Relaxed surfaces of YPd5Te (P4/mmm)

Miller indices refer to the conventional cell with roughly a = 4.2 Å, c = 7.5 Å. A slab's termination, or an adsorbate's site, needn't be the most stable one. Unless it was free, the lattice is the bulk crystal's, which may come from another functional.

A (001) slab with Te beyond the crystal's formula (Pd10Te3Y2), relaxed in r2SCAN:
15
Lattice="4.1932 0 0 0 4.1932 0 0 0 29.8993" pbc="T T F"
Te 2.097 2.097 7.704
Pd 2.097 0 9.307
Pd 0 2.097 9.307
Y 0 0 11.273
Pd 2.097 2.097 11.309
Pd 2.097 0 13.286
Pd 0 2.097 13.286
Te 2.097 2.097 14.95
Pd 2.097 0 16.613
Pd 0 2.097 16.613
Y 0 0 18.626
Pd 2.097 2.097 18.59
Pd 2.097 0 20.592
Pd 0 2.097 20.592
Te 2.097 2.097 22.195
